Relaxed structures: Fm-3m ScSe(100) on Fm-3m HoS(100)

1 cell of ScSe(100) on 1 of HoS(100), with [01-1] along [011]; the film is strained by +0.1% and +0.1% in the plane and +0.2% along its normal. The learned potential PET-MAD placed the film on the substrate, for up to three pairs of terminations. DFT then relaxed up to 6 Å on each side of the interface, with the rest of the substrate held and the rest of the film rigid, and the same atoms of each slab alone.

The interface (5 Ho, 5 S, 5 Sc and 5 Se atoms), relaxed in r2SCAN+rVV10:
20
Lattice="3.8588 0 0 0 3.8588 0 0 0 38.4" pbc="T T F"
S 1.929 1.932 6.745
Ho 0 0.002 7.06
Ho 1.929 1.929 9.622
S 3.858 0.001 9.694
Ho 0 0 12.412
S 1.929 1.929 12.412
S 0 0.003 15.109
Ho 1.929 1.932 15.151
Ho 0 0.005 17.783
S 1.929 1.935 17.893
Sc 1.929 1.938 20.492
Se 3.858 0.009 20.606
Sc 0 0.01 23.306
Se 1.929 1.94 23.257
Se 0 0.012 25.992
Sc 1.929 1.942 25.992
Se 1.927 1.932 28.642
Sc 3.858 0.002 28.781
Sc 1.928 1.932 31.209
Se 3.857 0.002 31.563

The strained slab of Fm-3m ScSe(100) alone (5 Sc and 5 Se atoms), relaxed in r2SCAN+rVV10:
10
Lattice="3.8588 0 0 0 3.8588 0 0 0 25.6" pbc="T T F"
Se 3.857 0.017 7.181
Sc 1.927 1.946 7.607
Sc 3.857 0.018 9.984
Se 1.928 1.947 10.16
Se 3.858 0.024 12.804
Sc 1.929 1.954 12.804
Se 1.926 1.944 15.454
Sc 3.858 0.014 15.593
Sc 1.927 1.944 18.021
Se 3.857 0.014 18.375
